Relaxed structures from a DFT study of interstitial H near the interface of amorphous Al2O3 on amorphous InGa3Zn2O8

They can include metastable forms and reference structures, such as a clean host or a free molecule. Learned potentials proposed many of the starting structures, and made any amorphous part.

A periodic cell (Al52Ga30HIn10O158Zn20, charge -1), relaxed in HSE06:
271
Lattice="11 0 0 0 11 0 0 0 25.3497" pbc="T T T"
Ga 8.394 3.931 0.222
O 7.883 9.353 0.237
O 0.303 9.907 0.287
In 2.557 3.891 0.383
Zn 7.545 0.295 0.69
Zn 3.627 0.683 0.675
O 5.652 7.184 0.745
Ga 5.564 5.23 0.941
Ga 9.604 9.085 0.927
Ga 3.457 7.326 0.98
O 3.707 5.459 1.113
O 5.813 3.177 1.194
O 8.967 5.484 1.152
In 10.995 6.194 1.24
O 1.534 7.719 1.184
O 9.004 2.854 1.599
O 0.365 1.004 1.741
O 2.995 2.311 1.668
Zn 10.952 2.889 1.656
O 3.302 10.13 1.749
Zn 1.461 9.697 1.894
O 8.998 10.543 2.143
O 6.295 0.348 2.188
O 9.89 7.799 2.328
O 0.743 4.492 2.351
Ga 6.062 2.094 2.614
O 3.943 7.816 2.743
O 6.002 5.498 2.783
Zn 8.325 6.408 2.777
Ga 10.304 0.393 3.131
O 7.266 7.993 3.118
Zn 8.702 3.664 3.281
Ga 5.627 7.281 3.291
Ga 2.838 2.029 3.45
Ga 3.865 9.889 3.459
In 7.302 10.002 3.465
O 0.39 9.848 3.591
O 7.297 2.439 3.934
O 4.667 2.539 3.854
Zn 4.782 4.575 3.905
O 0.965 6.742 3.893
Ga 10.726 8.091 3.959
O 2.881 0.37 4.135
Ga 1.27 4.831 4.08
O 10.013 1.834 4.289
O 8.695 5.228 4.311
Zn 2.822 7.144 4.29
O 5.435 9.761 4.384
O 1.773 2.966 4.567
O 3.112 5.215 4.663
O 8.627 10.67 4.949
O 2.97 8.929 5.001
O 5.136 7.214 5.124
Zn 1.617 10.353 5.12
Ga 8.307 1.509 5.213
Ga 5.474 2.449 5.567
O 5.901 4.253 5.62
O 10.019 8.016 5.617
O 0.523 4.701 5.815
Zn 10.689 2.92 5.875
Ga 4.627 8.846 5.954
O 6.639 1.151 6.111
In 7.795 4.971 6.213
Zn 4.791 5.868 6.403
O 8.749 2.845 6.5
In 2.434 3.859 6.517
Zn 10.743 6.342 6.587
O 4.041 2.443 6.737
In 9.103 9.561 6.699
O 0.587 10.294 6.691
O 4.529 10.439 6.969
O 7.075 9.172 7.207
O 0.954 2.482 7.445
O 1.343 7.066 7.446
Ga 6.295 10.815 7.381
O 9.186 5.708 7.459
O 6.293 6.016 7.64
O 3.619 5.088 7.726
Zn 1.459 0.599 7.797
O 4.212 8.043 7.757
Ga 0.865 8.751 7.772
O 8.858 0.248 8.084
O 10.114 8.802 8.42
Ga 4.429 1.924 8.451
In 8.032 2.211 8.488
Ga 3.849 9.783 8.641
O 6.111 1.17 8.689
Zn 2.859 6.691 8.709
In 6.157 7.824 8.765
O 3.143 0.729 8.872
Ga 5.428 4.832 8.931
O 2.033 9.521 8.916
O 7.107 3.993 9.023
Ga 0.37 2.762 9.219
Zn 8.767 5.14 9.24
O 9.645 3.228 9.518
O 5.473 9.709 9.595
O 0.263 0.884 9.675
O 4.468 3.303 9.65
O 1.594 3.976 9.844
Ga 9.586 10.98 9.8
O 7.777 7.311 9.923
Ga 9.494 7.914 9.889
O 4.836 6.294 9.953
O 10.07 6.249 10.339
Zn 1.952 0.069 10.384
O 8.204 1.044 10.543
Zn 6.274 0.249 10.566
O 2.079 6.925 10.622
Ga 3.056 3.349 10.832
O 9.791 9.488 10.937
In 0.714 5.428 11.228
O 2.978 9.797 11.359
O 2.414 1.753 11.51
In 9.156 2.657 11.655
Zn 7.811 6.348 11.714
Ga 4.43 6.353 11.766
Ga 2.178 8.279 11.904
O 5.278 1.03 12.035
O 3.53 4.666 12.039
O 10.966 3.617 12.062
O 8.164 4.498 12.086
O 6.058 6.924 12.389
Zn 3.693 0.094 12.608
O 10.287 1.132 12.768
Ga 1.077 1.527 12.821
Ga 9.841 9.103 12.794
O 8.473 7.867 12.893
O 3.469 7.446 12.969
O 0.611 8.343 12.985
O 0.632 5.694 13.332
Ga 6.143 1.907 13.364
O 1.956 0.051 13.547
O 7.988 2.169 13.493
O 5.946 3.708 13.634
Ga 6.736 8.223 13.573
O 6.447 10.009 13.732
Al 0.132 4.092 13.847
Zn 4.055 4.118 13.785
Al 7.798 4.111 13.774
O 1.362 2.818 14.03
Al 0.675 7.116 14.325
O 9.655 10.095 14.308
Ga 9.39 1.003 14.508
O 9.503 4.031 14.566
O 7.464 5.598 14.753
Al 3.734 7.488 14.798
O 5.384 1.362 15.017
O 4.166 5.681 15.032
O 5.683 7.577 15.054
O 3.334 9.282 15.099
Al 1.957 10.455 15.197
Al 6.386 10.863 15.244
O 2.085 6.828 15.292
O 10.272 7.368 15.314
O 3.28 3.427 15.532
Al 5.859 5.75 15.609
O 7.913 0.607 15.697
Al 8.748 6.498 15.679
O 10.536 1.927 15.831
Al 1.481 2.519 15.819
O 0.818 4.31 15.861
Al 2.515 5.142 15.869
O 8.109 8.163 15.877
Al 9.784 9.148 15.858
O 2.285 0.953 16.065
O 0.635 9.644 16.082
Al 4.785 2.678 16.154
Al 9.845 3.58 16.372
O 5.863 4.079 16.453
O 5.721 9.815 16.474
Al 6.519 8.184 16.696
Al 4.062 9.357 16.726
O 9.035 5.2 16.896
O 8.197 2.865 16.994
H 9.151 10.131 16.963
O 4.173 7.656 17.053
O 6.703 6.334 17.161
Al 7.386 4.402 17.348
Al 8.122 1.143 17.395
O 2.665 5.297 17.611
O 4.397 1.911 17.652
O 2.926 10.187 17.657
O 1.635 2.596 17.776
Al 1.152 9.592 17.837
Al 2.744 1.013 17.928
O 10.432 3.509 18.197
Al 2.999 6.96 18.162
O 1.556 7.914 18.242
O 6.668 0.595 18.282
Al 1.299 4.346 18.374
O 6.916 8.523 18.404
O 10.503 9.113 18.541
O 1.018 0.264 18.613
O 9.46 0.899 18.566
Al 0.024 1.843 18.575
O 0.243 5.732 18.672
Al 7.362 6.84 18.885
Al 9.573 5.072 18.969
Al 10.901 7.443 19.047
O 7.616 4.783 19.072
O 9.104 6.861 19.074
Al 5.266 1.54 19.185
Al 6.506 10.065 19.321
Al 9.566 10.306 19.403
O 3.531 0.926 19.672
O 4.864 9.361 19.686
O 3.617 6.784 19.79
O 6.064 2.931 20.112
O 2.034 4.254 20.091
O 6.11 6.462 20.098
O 8.051 10.006 20.216
O 0.604 1.942 20.279
Al 1.069 0.18 20.506
Al 6.279 4.717 20.504
O 5.882 0.486 20.6
O 2.177 9.75 20.615
O 9.886 4.702 20.707
Al 5.044 7.836 20.653
Al 3.865 10.457 20.669
Al 3.078 5.506 20.843
O 0.304 7.468 20.77
O 10.475 10.486 20.882
Al 1.46 3.047 21.265
Al 6.688 1.846 21.447
O 4.51 4.619 21.41
Al 0.179 5.801 21.576
Al 1.835 8.15 21.569
O 6.345 8.555 21.705
O 3.699 8.21 21.887
Al 7.719 9.546 21.891
O 8.357 2.346 21.979
O 7.294 4.881 22.037
O 1.948 6.242 21.965
Al 8.967 4.2 22.153
O 1.146 0.424 22.307
O 2.829 2.453 22.268
O 0.563 3.998 22.41
O 4.046 10.929 22.473
Al 10.735 10.208 22.63
Al 4.273 3.393 22.656
O 9.212 9.049 22.736
O 5.752 2.448 22.839
O 9.92 6.012 22.822
O 7.236 0.072 22.866
Al 2.624 0.827 23.053
O 0.93 8.853 23.064
Al 6.677 5.778 23.441
Al 8.539 1.344 23.457
O 5.109 6.409 23.479
Al 4.325 7.934 23.482
Al 5.506 10.8 23.508
Al 9.361 7.47 23.554
O 10.052 0.489 23.902
O 9.349 3.756 23.945
O 7.691 7.105 24.049
Al 0.108 3.989 24.07
O 5.473 9.158 24.184
O 4.154 3.486 24.416
O 2.989 8.03 24.641
O 2.19 0.568 24.706
Al 5.802 2.585 24.76
O 6.726 4.586 24.828
Al 1.155 8.402 24.792
O 5.201 0.861 24.89
O 7.607 1.901 24.866
O 0.995 5.16 25.024
O 10.368 7.714 25.001
O 0.599 2.612 25.071
Al 6.674 8.184 25.062
Al 0.475 0.766 25.223

A periodic cell (Al52Ga30HIn10O158Zn20, charge -1), relaxed in HSE06:
271
Lattice="11 0 0 0 11 0 0 0 25.3497" pbc="T T T"
Ga 8.357 3.919 0.223
O 7.842 9.355 0.232
O 0.233 9.89 0.261
In 2.508 3.915 0.42
Zn 3.535 0.699 0.647
Zn 7.507 0.297 0.695
O 5.654 7.205 0.823
Ga 5.526 5.246 0.947
Ga 9.556 9.071 0.921
Ga 3.373 7.344 0.978
O 3.668 5.489 1.12
O 5.757 3.179 1.209
O 8.926 5.468 1.175
In 10.943 6.182 1.218
O 1.467 7.718 1.163
O 8.97 2.841 1.602
Zn 10.922 2.865 1.645
O 0.311 0.972 1.716
O 2.926 2.31 1.675
O 3.242 10.143 1.735
Zn 1.4 9.722 1.864
O 8.954 10.526 2.148
O 6.27 0.347 2.2
O 0.728 4.477 2.332
O 9.855 7.788 2.325
Ga 6.03 2.091 2.618
O 3.885 7.837 2.736
O 5.971 5.491 2.79
Zn 8.289 6.405 2.793
Ga 10.262 0.381 3.123
Ga 5.586 7.287 3.232
O 7.242 7.987 3.169
Zn 8.672 3.664 3.275
Ga 3.815 9.88 3.442
Ga 2.808 2.021 3.458
In 7.268 10 3.481
O 0.352 9.839 3.585
O 7.264 2.441 3.945
O 4.635 2.536 3.861
Zn 4.766 4.576 3.925
O 0.945 6.731 3.89
Ga 10.703 8.078 3.953
O 2.841 0.36 4.137
Ga 1.242 4.822 4.071
O 9.99 1.826 4.281
O 8.685 5.219 4.321
Zn 2.805 7.131 4.305
O 5.386 9.766 4.375
O 1.734 2.952 4.574
O 3.081 5.194 4.663
O 2.925 8.924 5.012
O 8.606 10.666 4.959
O 5.072 7.21 5.091
Zn 1.569 10.34 5.112
Ga 8.292 1.509 5.214
Ga 5.467 2.446 5.563
O 5.891 4.252 5.634
O 10.03 8.02 5.633
O 0.51 4.696 5.817
Zn 10.695 2.903 5.863
Ga 4.591 8.844 5.939
O 6.628 1.147 6.114
In 7.797 4.958 6.222
Zn 4.798 5.887 6.409
O 8.75 2.836 6.506
In 2.432 3.866 6.509
Zn 10.737 6.334 6.588
O 4.032 2.438 6.735
In 9.117 9.57 6.711
O 0.565 10.294 6.705
O 4.533 10.427 6.974
O 7.095 9.171 7.227
Ga 6.298 10.807 7.379
O 0.957 2.475 7.451
O 9.185 5.704 7.473
O 1.324 7.058 7.475
O 6.304 6.018 7.64
O 3.623 5.091 7.726
Zn 1.484 0.596 7.782
O 4.22 8.032 7.761
Ga 0.852 8.747 7.784
O 8.869 0.249 8.101
Ga 4.436 1.916 8.443
In 8.047 2.204 8.502
O 10.114 8.832 8.478
Ga 3.861 9.768 8.647
O 6.12 1.162 8.692
Zn 2.86 6.689 8.716
In 6.18 7.821 8.771
O 3.152 0.72 8.871
Ga 5.438 4.83 8.928
O 2.041 9.514 8.905
O 7.118 3.99 9.027
Ga 0.375 2.742 9.223
Zn 8.78 5.128 9.25
O 9.656 3.218 9.545
O 4.479 3.299 9.64
O 5.484 9.7 9.605
O 0.269 0.871 9.697
Ga 9.604 10.944 9.81
O 1.599 3.958 9.861
Ga 9.506 7.916 9.944
O 4.859 6.293 9.957
O 7.787 7.316 9.961
Zn 1.95 0.04 10.37
O 10.064 6.235 10.379
Zn 6.298 0.241 10.56
O 8.224 1.02 10.562
O 2.087 6.899 10.64
Ga 3.08 3.344 10.833
O 9.809 9.481 11.004
In 0.713 5.387 11.232
O 3 9.775 11.332
O 2.448 1.738 11.497
In 9.182 2.596 11.696
Zn 7.871 6.319 11.748
Ga 4.466 6.351 11.768
Ga 2.212 8.261 11.911
O 3.582 4.654 12.04
O 5.328 1.018 12.054
O 0 3.534 12.102
O 8.223 4.462 12.122
O 6.103 6.907 12.398
Zn 3.708 0.119 12.54
O 10.312 1.026 12.814
Ga 1.087 1.524 12.794
Ga 9.884 9.112 12.881
O 3.527 7.455 12.974
O 8.524 7.856 12.95
O 0.649 8.319 13.009
O 0.65 5.652 13.316
Ga 6.205 1.866 13.395
O 1.999 0.043 13.5
Ga 6.769 8.229 13.543
O 8.046 2.115 13.557
O 6.019 3.675 13.657
Zn 4.141 4.121 13.775
Al 7.857 4.087 13.81
O 6.566 10.019 13.761
Al 0.184 4.06 13.903
O 1.407 2.773 14.032
Al 0.731 7.065 14.308
O 9.746 10.003 14.484
Ga 9.472 0.93 14.579
O 9.543 3.982 14.611
O 7.543 5.608 14.761
Al 3.798 7.499 14.824
O 4.253 5.699 15.016
O 5.506 1.342 15.08
O 5.811 7.602 15.084
O 3.453 9.314 15.071
Al 2.072 10.472 15.14
O 2.149 6.819 15.261
Al 6.502 10.842 15.289
O 10.37 7.261 15.373
O 3.354 3.431 15.498
Al 5.935 5.757 15.61
O 8.064 0.466 15.815
Al 1.536 2.519 15.811
O 0.904 4.315 15.806
Al 2.589 5.135 15.843
Al 8.799 6.469 15.757
O 10.599 1.9 15.863
O 2.353 0.957 16.037
Al 10.009 8.978 16.017
O 0.769 9.631 16.018
O 8.312 8.187 16.1
Al 4.84 2.675 16.16
Al 9.809 3.49 16.403
O 5.904 4.083 16.448
O 5.822 9.803 16.524
Al 6.642 8.182 16.732
Al 4.147 9.364 16.716
O 9.036 5.132 16.933
O 8.186 2.787 17.033
O 4.131 7.65 16.987
O 6.757 6.332 17.147
Al 7.392 4.333 17.388
Al 8.096 1.041 17.527
O 2.672 5.311 17.589
O 3.009 10.205 17.635
O 4.372 1.988 17.665
O 1.659 2.601 17.744
Al 1.248 9.63 17.758
Al 2.775 1.035 17.907
H 8.259 10.232 17.893
O 10.363 9.106 18.05
Al 2.976 6.978 18.134
O 10.476 3.521 18.177
O 1.541 7.971 18.244
Al 1.293 4.362 18.329
O 6.541 0.709 18.356
O 1.043 0.243 18.539
Al 0.068 1.85 18.546
O 6.831 8.434 18.473
O 9.528 0.976 18.589
O 0.235 5.768 18.585
Al 9.578 5.085 18.922
Al 7.332 6.775 18.913
Al 10.863 7.474 18.931
O 9.09 6.881 19.032
O 7.597 4.796 19.088
Al 5.196 1.604 19.229
Al 6.53 10.071 19.223
Al 9.402 10.274 19.203
O 3.48 0.974 19.658
O 4.884 9.403 19.7
O 3.581 6.799 19.759
O 6.011 2.979 20.146
O 1.989 4.267 20.063
O 6.06 6.446 20.118
O 0.625 1.908 20.242
O 7.975 10.062 20.272
Al 1.044 0.131 20.43
Al 6.218 4.73 20.557
Al 5.018 7.858 20.643
O 2.225 9.77 20.593
O 5.743 0.552 20.683
O 9.862 4.723 20.658
O 0.274 7.524 20.656
O 10.482 10.307 20.663
Al 3.919 10.544 20.672
Al 3.027 5.527 20.823
Al 1.409 3.055 21.238
Al 6.615 1.883 21.483
O 4.433 4.642 21.454
Al 0.112 5.861 21.5
Al 1.815 8.17 21.514
O 6.283 8.507 21.772
O 1.859 6.259 21.91
O 3.663 8.148 21.882
Al 7.622 9.553 21.907
O 8.298 2.357 21.995
Al 8.955 4.244 22.145
O 7.26 4.898 22.056
O 1.04 0.378 22.238
O 2.753 2.439 22.269
O 0.479 3.98 22.382
Al 10.659 10.156 22.497
O 3.971 10.915 22.508
Al 4.186 3.397 22.687
O 9.849 6.055 22.736
O 9.148 9.051 22.694
O 7.156 0.067 22.903
O 5.689 2.491 22.873
Al 2.511 0.793 23.012
O 0.867 8.827 23.009
Al 8.47 1.323 23.451
Al 6.638 5.777 23.468
Al 9.303 7.482 23.53
Al 4.289 7.932 23.481
Al 5.431 10.805 23.546
O 5.072 6.408 23.585
O 9.987 0.466 23.845
O 9.308 3.824 23.946
Al 0.074 3.962 24.054
O 7.652 7.105 24.067
O 5.411 9.162 24.219
O 4.078 3.492 24.443
O 2.932 8.038 24.626
O 2.101 0.541 24.671
Al 5.746 2.6 24.779
O 6.682 4.583 24.85
Al 1.092 8.4 24.752
O 5.145 0.877 24.917
O 7.569 1.911 24.871
O 0.953 5.142 25.006
O 10.317 7.695 24.975
O 0.519 2.583 25.056
Al 6.626 8.183 25.075
Al 0.385 0.741 25.179

A periodic cell (Al52Ga30In10O158Zn20), relaxed in r2SCAN:
270
Lattice="11 0 0 0 11 0 0 0 25.3497" pbc="T T T"
O 7.875 9.369 0.219
Ga 8.345 3.928 0.29
O 0.305 9.921 0.29
In 2.527 3.905 0.439
Zn 7.549 0.311 0.656
Zn 3.633 0.68 0.716
O 5.605 7.197 0.668
Ga 9.602 9.098 0.929
Ga 5.548 5.242 0.956
Ga 3.471 7.359 0.988
O 3.695 5.48 1.137
O 8.974 5.495 1.121
O 5.835 3.203 1.207
O 1.548 7.744 1.182
In 0.019 6.21 1.267
O 9.005 2.844 1.637
O 3.027 2.3 1.686
Zn 10.945 2.883 1.723
O 3.318 10.084 1.721
O 0.379 1.005 1.789
Zn 1.461 9.707 1.914
O 9.006 10.559 2.126
O 6.293 0.345 2.161
O 0.827 4.47 2.315
O 9.887 7.798 2.324
Ga 6.062 2.086 2.617
O 6.02 5.518 2.786
Zn 8.322 6.382 2.776
O 3.961 7.811 2.771
O 7.279 7.991 3.073
Ga 10.297 0.376 3.179
Zn 8.731 3.622 3.348
Ga 5.646 7.29 3.352
Ga 3.874 9.845 3.448
Ga 2.849 2.006 3.466
In 7.312 10.011 3.451
O 0.399 9.833 3.606
O 0.976 6.717 3.835
O 4.674 2.523 3.864
Zn 4.81 4.56 3.907
O 7.295 2.408 3.954
Ga 10.734 8.069 3.96
O 2.884 0.33 4.116
Ga 1.299 4.809 4.075
O 10.011 1.87 4.292
O 8.716 5.224 4.316
Zn 2.819 7.131 4.315
O 5.449 9.745 4.381
O 1.776 2.944 4.577
O 3.135 5.209 4.659
O 8.696 10.662 4.918
O 2.983 8.904 5.032
Zn 1.636 10.34 5.143
Ga 8.317 1.492 5.245
O 5.184 7.21 5.167
Ga 5.502 2.415 5.575
O 5.916 4.23 5.613
O 10.051 7.974 5.625
O 0.537 4.702 5.808
Zn 10.687 2.933 5.9
Ga 4.658 8.847 5.982
O 6.663 1.107 6.135
In 7.808 4.981 6.241
Zn 4.802 5.835 6.398
O 8.759 2.841 6.521
In 2.446 3.841 6.534
Zn 10.772 6.321 6.617
O 4.048 2.408 6.728
In 9.118 9.536 6.69
O 0.58 10.279 6.696
O 4.556 10.439 6.995
O 7.084 9.125 7.194
Ga 6.333 10.783 7.45
O 0.95 2.478 7.462
O 9.224 5.695 7.493
O 1.387 7.025 7.473
O 6.318 5.988 7.624
O 3.65 5.063 7.732
Zn 1.465 0.597 7.778
O 4.232 8.037 7.778
Ga 0.881 8.717 7.766
O 8.811 0.212 8.102
Ga 4.426 1.9 8.45
O 10.121 8.755 8.401
In 8.039 2.211 8.517
O 6.118 1.173 8.719
Zn 2.936 6.687 8.714
Ga 3.86 9.772 8.668
In 6.182 7.785 8.782
O 3.129 0.709 8.877
Ga 5.453 4.806 8.941
O 2.035 9.475 8.932
O 7.137 3.998 9.072
Ga 0.38 2.76 9.25
Zn 8.807 5.129 9.278
O 9.653 3.22 9.554
O 5.523 9.711 9.591
O 0.243 0.863 9.677
O 4.491 3.276 9.659
Ga 9.566 10.954 9.814
O 1.634 3.962 9.856
O 4.858 6.28 9.928
O 7.801 7.179 9.94
Ga 9.503 7.854 9.865
O 10.176 6.236 10.333
Zn 1.89 0.02 10.359
Zn 6.277 0.265 10.589
O 8.207 1.028 10.59
O 2.327 6.895 10.743
Ga 3.094 3.321 10.851
O 9.756 9.433 10.908
In 0.819 5.438 11.254
O 3.013 9.822 11.319
O 2.435 1.718 11.499
In 9.162 2.626 11.716
Zn 7.709 6.225 11.737
Ga 4.256 6.396 11.72
Ga 2.231 8.344 11.992
O 5.331 1.064 12.07
O 10.939 3.672 12.064
O 3.541 4.638 12.07
O 8.06 4.378 12.18
O 5.952 6.822 12.384
Zn 3.673 0.197 12.506
Ga 9.802 8.978 12.738
O 10.326 1.149 12.791
Ga 1.109 1.518 12.836
O 8.36 7.817 12.869
O 0.6 8.301 12.934
O 3.481 7.515 13.089
O 0.781 5.683 13.365
Ga 6.604 8.186 13.471
O 1.987 0.047 13.554
Ga 6.223 1.664 13.55
O 6.16 9.942 13.718
O 8.043 1.99 13.762
Al 0.159 4.11 13.837
Zn 4.173 4.162 13.794
O 5.986 3.498 13.877
Al 7.78 4.044 13.901
O 1.413 2.853 13.995
O 9.644 10.033 14.168
Al 0.708 7.13 14.328
Ga 9.502 0.915 14.585
O 9.523 4.038 14.571
O 7.459 5.604 14.809
Al 3.777 7.613 14.967
O 3.575 9.503 14.978
O 5.232 1.185 15.088
O 4.194 5.748 15.079
O 5.749 7.648 15.131
Al 5.166 10.373 15.084
O 10.272 7.347 15.25
Al 2.076 10.508 15.241
O 2.097 6.945 15.371
O 3.3 3.477 15.533
Al 5.872 5.798 15.698
Al 8.781 6.523 15.716
O 10.658 1.971 15.83
Al 1.517 2.572 15.786
O 0.833 4.351 15.85
Al 2.535 5.188 15.835
Al 9.702 9.354 15.842
O 2.355 1.038 16.046
O 0.601 9.759 16.007
Al 4.781 2.671 16.139
O 8.254 8.241 16.071
O 8.769 10.99 16.191
Al 9.876 3.561 16.342
O 5.848 4.093 16.53
Al 6.633 8.286 16.729
O 5.625 9.787 16.668
O 8.179 2.733 16.873
O 8.994 5.151 16.916
O 4.006 7.688 17.089
O 6.688 6.433 17.197
Al 7.399 4.268 17.36
Al 8.15 1.05 17.467
O 2.845 10.218 17.529
O 2.62 5.286 17.596
O 4.417 1.923 17.665
Al 4.264 9.302 17.684
Al 1.072 9.655 17.746
O 1.63 2.614 17.791
Al 2.74 1.065 17.902
Al 2.807 6.939 18.133
O 10.411 3.517 18.183
Al 1.245 4.362 18.337
O 1.438 8.012 18.27
O 10.274 9.18 18.275
O 6.691 0.559 18.375
O 6.905 8.547 18.502
O 0.976 0.255 18.605
O 9.473 0.945 18.65
Al 0.028 1.86 18.572
O 0.202 5.789 18.585
Al 9.55 5.084 18.922
Al 7.302 6.819 18.897
Al 10.785 7.497 18.987
O 7.586 4.719 19.067
O 9.043 6.861 19.081
Al 5.28 1.523 19.186
O 4.689 9.357 19.443
Al 9.609 10.361 19.433
Al 6.535 10.008 19.532
O 3.463 0.938 19.652
O 3.524 6.806 19.745
O 1.952 4.297 20.082
O 6.044 6.405 20.094
O 6.092 2.822 20.191
O 0.596 1.942 20.281
O 8.125 10.205 20.299
Al 1.122 0.198 20.499
Al 6.251 4.637 20.506
O 5.704 0.375 20.607
Al 4.963 7.792 20.551
O 2.222 9.776 20.624
O 9.896 4.739 20.659
O 0.249 7.507 20.719
Al 3.896 10.528 20.705
Al 3.041 5.508 20.823
O 10.588 10.369 20.853
Al 1.429 3.067 21.263
O 6.33 8.778 21.267
O 4.467 4.587 21.362
Al 0.152 5.837 21.546
Al 1.806 8.19 21.533
Al 6.698 1.688 21.562
O 3.73 8.239 21.834
O 1.918 6.29 21.941
Al 7.705 9.641 21.917
O 8.378 2.376 21.966
O 7.291 4.881 22.018
Al 8.97 4.228 22.088
O 1.125 0.46 22.314
O 2.796 2.486 22.278
O 0.516 4.009 22.409
O 3.993 10.957 22.521
Al 10.735 10.245 22.639
Al 4.253 3.408 22.668
O 7.089 0.138 22.772
O 9.876 5.987 22.821
O 9.179 9.094 22.76
O 5.729 2.46 22.867
Al 2.586 0.872 23.086
O 0.916 8.867 23.052
O 5.104 6.405 23.34
Al 6.67 5.769 23.422
Al 9.352 7.485 23.548
Al 4.294 7.911 23.451
Al 5.46 10.827 23.534
Al 8.794 1.765 23.586
O 10.085 0.578 23.94
O 9.35 3.617 23.941
O 7.66 7.138 23.984
O 5.517 9.127 24.045
Al 0.119 4.01 24.086
O 4.134 3.508 24.437
O 2.987 8.038 24.618
O 2.19 0.592 24.743
Al 5.777 2.595 24.773
O 6.725 4.616 24.825
Al 1.153 8.415 24.788
O 5.207 0.859 24.937
O 7.6 1.955 24.89
O 0.987 5.213 25.002
O 10.361 7.724 24.991
Al 6.672 8.202 25.042
O 0.609 2.646 25.113
Al 0.488 0.784 25.279
